Relaxed structures from a DFT study of these cases:
- bulk polar (Pca21) Hf0.5Zr0.5O2; ordered alloy, stress-free
- bulk fcc Rh; stress-free
- a shorted capacitor of polar (Pca21) Hf0.5Zr0.5O2 (001) between Rh(110) electrodes; 8 cation planes thick, ordered alloy, fcc Rh strained to fit the film, abrupt single-domain model

They can include metastable forms, forms that only their symmetry keeps from distorting, and reference structures, such as a clean host or a free molecule. Many lattices were held, and may come from another functional. Learned potentials proposed many of the starting structures, and made any amorphous part.

A periodic stack of film and electrode (24 Hf, 96 O, 56 Rh and 24 Zr atoms), relaxed in r2SCAN+rVV10 with its third lattice vector free:
200
Lattice="5.2453 0 0 0.0046 15.1053 0 -1.82 -0.0045 30.6944" pbc="T T T"
Hf 5.077 14.928 0.042
Hf 5.067 9.869 0.091
Zr 2.448 12.769 0.055
O 3.357 5.924 0.536
O 3.338 0.928 0.618
O 0.722 1.6 0.566
O 0.703 6.593 0.635
O 3.319 10.977 0.641
O 0.683 11.655 0.659
O 4.03 3.553 1.14
O 1.383 3.98 1.142
O 3.996 8.564 1.31
O 1.361 8.987 1.309
O 4.006 13.645 1.314
O 1.358 14.066 1.312
Hf 0.176 2.592 2.428
Zr 2.798 4.963 2.428
Hf 0.186 7.6 2.526
Zr 2.795 9.998 2.539
Hf 0.177 12.652 2.535
Zr 2.812 15.052 2.539
O 1.927 1.653 3.136
O 4.588 0.9 3.171
O 4.557 5.91 3.162
O 1.955 6.657 3.154
O 4.58 10.944 3.202
O 1.948 11.716 3.183
O 3.862 3.563 3.691
O 1.217 3.979 3.695
O 3.881 8.594 3.788
O 1.236 8.998 3.789
O 3.885 13.641 3.79
O 1.241 14.048 3.79
Zr 2.458 2.606 5.002
Hf -0.166 4.918 4.995
Hf -0.154 15.001 5.043
Zr 2.466 7.624 5.05
Hf -0.158 9.951 5.054
Zr 2.467 12.672 5.064
O 3.304 0.866 5.657
O 0.691 1.614 5.697
O 3.321 5.89 5.674
O 0.678 6.636 5.69
O 3.314 10.927 5.69
O 0.685 11.68 5.717
O 4.03 3.551 6.256
O 1.384 3.975 6.256
O 4.028 8.587 6.308
O 1.385 8.997 6.304
O 4.032 13.635 6.306
O 1.384 14.045 6.306
Hf 0.182 2.606 7.538
Zr 2.804 4.939 7.548
Hf 0.182 7.629 7.561
Zr 2.803 9.974 7.575
Hf 0.182 12.673 7.567
Zr 2.806 15.021 7.567
O 4.584 0.887 8.214
O 1.951 1.649 8.193
O 4.578 5.914 8.223
O 1.957 6.673 8.192
O 4.584 10.951 8.232
O 1.958 11.715 8.203
O 3.881 3.557 8.8
O 1.235 3.98 8.802
O 3.884 8.59 8.824
O 1.237 9.006 8.824
O 3.885 13.635 8.821
O 1.241 14.051 8.823
Zr 2.456 2.594 10.082
Hf -0.167 4.925 10.074
Zr 2.461 7.623 10.093
Hf -0.164 9.957 10.085
Zr 2.464 12.665 10.09
Hf -0.16 15.001 10.081
O 3.292 0.841 10.694
O 0.668 1.63 10.723
O 3.298 5.874 10.706
O 0.667 6.66 10.725
O 3.301 10.914 10.708
O 0.674 11.694 10.727
O 4.019 3.547 11.342
O 1.373 3.98 11.341
O 4.026 13.62 11.348
O 1.378 14.048 11.345
O 4.02 8.582 11.351
O 1.377 9.012 11.351
Hf 0.185 2.599 12.594
Zr 2.805 4.943 12.609
Hf 0.191 7.638 12.594
Zr 2.812 9.993 12.61
Hf 0.193 12.65 12.59
Zr 2.814 15.009 12.599
O -0.625 0.828 13.177
O 1.997 1.685 13.162
O -0.622 5.874 13.195
O 1.991 6.722 13.168
O -0.612 10.89 13.193
O 2.003 11.766 13.171
O 3.904 3.536 13.881
O 1.254 3.989 13.884
O 3.904 8.57 13.886
O 1.261 9.037 13.889
O 3.91 13.587 13.882
O 1.258 14.057 13.88
Zr 2.463 2.557 15.091
Hf -0.173 4.965 15.089
Zr 2.43 7.648 15.114
Hf -0.199 9.922 15.115
Zr 2.432 12.705 15.125
Hf -0.199 14.966 15.09
O 3.212 0.737 15.539
O 0.573 1.687 15.53
O 3.202 5.811 15.528
O 3.241 10.88 15.539
O 0.589 6.771 15.584
O 0.616 11.735 15.568
O 3.955 3.51 16.428
O 1.299 4.034 16.432
O 3.92 8.533 16.468
O 1.301 9.043 16.459
O 3.952 13.607 16.458
O 1.27 14.124 16.459
Hf 0.211 2.5 17.405
Zr 2.824 5.001 17.468
Zr 2.775 10.118 17.524
Hf 0.168 12.536 17.49
Hf 0.192 7.634 17.612
Zr 2.807 15.008 17.646
O 2.085 1.799 17.705
O -0.563 5.777 17.738
O 2.116 12.036 17.844
O -0.63 0.769 17.943
O 2 6.782 17.933
O -0.516 10.665 17.87
Rh -0.662 9.485 19.67
Rh 1.951 13.184 19.675
Rh -0.74 1.853 19.812
Rh 1.911 1.911 19.793
Rh -0.704 5.7 19.815
Rh 1.89 5.764 19.832
Rh -0.711 13.257 19.849
Rh 1.909 9.436 19.856
Rh 0.582 3.81 21.035
Rh 3.206 3.792 21.026
Rh 0.586 7.628 21.115
Rh 3.229 7.622 21.09
Rh 0.607 11.344 21.076
Rh 3.233 11.347 21.085
Rh 0.598 15.086 21.068
Rh 3.202 15.076 21.093
Rh -0.722 1.908 22.422
Rh 1.895 1.908 22.377
Rh -0.725 5.693 22.394
Rh 1.905 5.694 22.433
Rh -0.714 9.488 22.42
Rh 1.903 13.213 22.403
Rh 1.916 9.466 22.529
Rh -0.712 13.236 22.516
Rh 0.596 0.038 23.792
Rh 3.211 0.036 23.796
Rh 0.593 3.794 23.758
Rh 3.217 3.807 23.751
Rh 0.593 7.559 23.813
Rh 3.225 7.563 23.808
Rh 0.597 11.356 23.817
Rh 3.218 11.353 23.817
Rh -0.721 1.909 25.135
Rh 1.901 1.911 25.136
Rh -0.715 5.687 25.155
Rh 1.909 5.691 25.155
Rh -0.718 9.411 25.161
Rh 1.906 9.411 25.184
Rh -0.712 13.294 25.176
Rh 1.909 13.299 25.154
Rh 0.59 3.784 26.419
Rh 3.214 3.81 26.413
Rh 0.597 11.342 26.475
Rh 3.219 11.371 26.469
Rh 0.591 0.14 26.613
Rh 3.212 0.15 26.639
Rh 3.219 7.467 26.639
Rh 0.596 7.448 26.651
Rh -0.708 9.507 27.718
Rh 1.908 9.522 27.742
Rh -0.716 13.197 27.734
Rh 1.914 13.21 27.715
Rh -0.729 2.082 27.908
Rh 1.926 2.087 27.927
Rh -0.714 5.502 27.939
Rh 1.879 5.508 27.92
O -0.74 3.77 29.245
O 1.891 3.807 29.244
O 1.933 8.781 29.553
O -0.694 8.894 29.564
O 1.944 13.8 29.569
O -0.687 13.921 29.552
Zr 0.649 2.647 30.576
Hf 3.273 4.868 30.586
Zr 0.626 7.7 30.687

A periodic stack of film and electrode (24 Hf, 96 O, 56 Rh and 24 Zr atoms), relaxed in r2SCAN+rVV10 with its third lattice vector free:
200
Lattice="5.2453 0 0 0.0046 15.1053 0 -1.8731 -0.0565 30.7388" pbc="T T T"
Zr 2.451 12.769 0.028
Hf 5.079 14.932 0.02
Hf 5.069 9.864 0.073
O 3.342 0.926 0.63
O 0.726 1.591 0.595
O 3.363 5.921 0.553
O 3.324 10.981 0.648
O 0.709 6.579 0.656
O 0.688 11.647 0.658
O 4.034 3.55 1.154
O 1.387 3.975 1.153
O 4.002 8.562 1.301
O 1.369 8.978 1.297
O 4.012 13.648 1.299
O 1.363 14.059 1.297
Hf 0.178 2.588 2.427
Zr 2.799 4.963 2.421
Hf 0.186 7.594 2.509
Zr 2.794 9.999 2.515
Hf 0.175 12.648 2.511
Zr 2.808 15.053 2.514
O 4.578 0.911 3.188
O 1.922 1.642 3.161
O 4.549 5.92 3.188
O 1.947 6.644 3.175
O 4.574 10.951 3.205
O 1.94 11.707 3.186
O 3.853 3.57 3.704
O 1.211 3.972 3.707
O 3.87 8.6 3.779
O 1.226 8.989 3.778
O 3.872 13.649 3.775
O 1.228 14.042 3.777
Zr 2.455 2.607 5.001
Hf -0.168 4.916 4.995
Zr 2.468 7.622 5.035
Hf -0.159 9.952 5.034
Zr 2.464 12.673 5.041
Hf -0.156 15.004 5.025
O 3.309 0.879 5.677
O 0.695 1.606 5.725
O 3.329 5.9 5.71
O 0.685 6.62 5.715
O 3.315 10.933 5.692
O 0.685 11.673 5.719
O 4.032 3.557 6.276
O 1.387 3.97 6.272
O 4.034 8.59 6.296
O 1.39 8.988 6.292
O 4.034 13.643 6.29
O 1.388 14.042 6.291
Hf 0.183 2.607 7.546
Hf 0.175 7.619 7.547
Hf 0.174 12.676 7.543
Zr 2.795 15.032 7.549
Zr 2.804 4.933 7.552
Zr 2.796 9.978 7.55
O 4.573 0.903 8.23
O 1.94 1.648 8.23
O 1.946 6.655 8.215
O 4.576 10.959 8.23
O 1.948 11.711 8.199
O 4.558 5.931 8.285
O 3.874 3.566 8.837
O 1.227 3.981 8.832
O 3.872 8.598 8.805
O 1.227 8.995 8.809
O 3.869 13.648 8.799
O 1.225 14.051 8.804
Zr 2.445 2.605 10.105
Hf -0.174 4.91 10.106
Zr 2.476 7.611 10.067
Hf -0.163 9.96 10.054
Zr 2.459 12.667 10.058
Hf -0.166 15.013 10.064
O 3.288 0.856 10.704
O 0.695 6.632 10.747
O 3.298 10.917 10.697
O 0.671 11.684 10.709
O 0.669 1.627 10.772
O 3.325 5.904 10.813
O 4.031 8.588 11.324
O 1.395 8.986 11.332
O 4.021 13.628 11.312
O 1.373 14.041 11.314
O 4.017 3.549 11.403
O 1.38 3.983 11.395
Hf 0.18 7.61 12.546
Hf 0.171 12.648 12.548
Hf 0.192 2.589 12.64
Zr 2.808 9.996 12.568
Zr 2.786 15.016 12.571
Zr 2.826 4.931 12.679
O 1.977 11.741 13.133
O -0.654 0.829 13.183
O 1.981 1.673 13.231
O -0.629 10.885 13.171
O -0.589 5.878 13.29
O 1.936 6.675 13.29
O 3.862 13.586 13.823
O 1.225 14.035 13.835
O 3.899 8.554 13.855
O 1.216 8.992 13.874
O 3.922 3.522 13.985
O 1.277 3.988 13.952
Zr 2.438 7.718 15.088
Hf -0.231 9.923 15.093
Zr 2.411 12.657 15.071
Hf -0.238 14.929 15.056
Zr 2.417 2.532 15.186
Hf -0.17 4.89 15.181
O 3.385 5.956 15.52
O 3.187 10.812 15.498
O 0.577 11.713 15.517
O 3.208 0.75 15.596
O 0.513 1.642 15.581
O 1.031 6.459 16.214
O 1.265 9.001 16.44
O 3.902 13.553 16.365
O 1.224 14.064 16.371
O 1.225 3.892 16.496
O 3.938 8.518 16.465
O 3.866 3.615 16.565
Zr 2.55 5.24 17.355
Hf 0.132 12.485 17.435
Hf 0.091 2.425 17.488
Zr 2.734 10.097 17.569
Zr 2.679 14.939 17.593
O 1.978 1.719 17.779
Hf 0.144 7.744 17.769
O 2.077 12.01 17.817
O -0.915 6.064 17.891
O -0.568 10.671 17.922
O -0.67 0.614 18.05
Rh -0.673 14.014 19.31
Rh 1.81 5.691 19.736
Rh -0.727 9.348 19.687
Rh 1.966 13.195 19.661
Rh 1.863 9.187 19.794
Rh -0.798 1.867 19.896
Rh 1.867 1.926 19.865
Rh -0.784 5.617 19.865
O -0.728 12.478 20.493
Rh 0.653 11.173 21.038
Rh 0.537 3.796 21.109
Rh 3.143 3.773 21.128
Rh 3.114 11.192 21.086
Rh 0.582 0.028 21.219
Rh 3.136 0 21.234
Rh 0.535 7.495 21.189
Rh 3.18 7.493 21.156
Rh 1.862 13.154 22.424
Rh -0.76 1.884 22.524
Rh 1.857 1.901 22.482
Rh -0.774 5.619 22.487
Rh -0.757 9.375 22.506
Rh 1.868 9.385 22.51
Rh -0.754 13.19 22.473
Rh 1.856 5.62 22.556
Rh 0.548 3.734 23.845
Rh 0.551 11.278 23.835
Rh 3.175 11.275 23.835
Rh 0.555 -0.035 23.853
Rh 3.174 -0.033 23.865
Rh 3.171 3.749 23.853
Rh 0.546 7.495 23.87
Rh 3.177 7.494 23.864
Rh -0.761 1.837 25.212
Rh 1.854 1.834 25.22
Rh -0.765 5.635 25.248
Rh 1.859 5.654 25.241
Rh -0.763 9.344 25.216
Rh 1.861 9.35 25.217
Rh -0.753 13.221 25.195
Rh 1.868 13.221 25.187
Rh 0.544 3.713 26.497
Rh 3.168 3.742 26.486
Rh 0.549 11.283 26.479
Rh 3.171 11.31 26.479
Rh 0.539 0.048 26.677
Rh 3.165 0.068 26.697
Rh 0.548 7.414 26.72
Rh 3.17 7.429 26.704
Rh -0.758 9.48 27.769
Rh 1.861 9.473 27.776
Rh -0.764 13.104 27.786
Rh 1.866 13.115 27.756
Rh -0.778 1.995 27.973
Rh 1.882 2.012 28.002
Rh -0.753 5.436 28.007
Rh 1.838 5.47 27.963
O -0.79 3.696 29.309
O 1.841 3.749 29.308
O -0.763 8.808 29.601
O 1.861 8.752 29.6
O 1.894 13.751 29.601
O -0.74 13.87 29.585
Zr 0.601 2.594 30.617
Hf 3.225 4.804 30.631
Zr 0.574 7.64 30.71
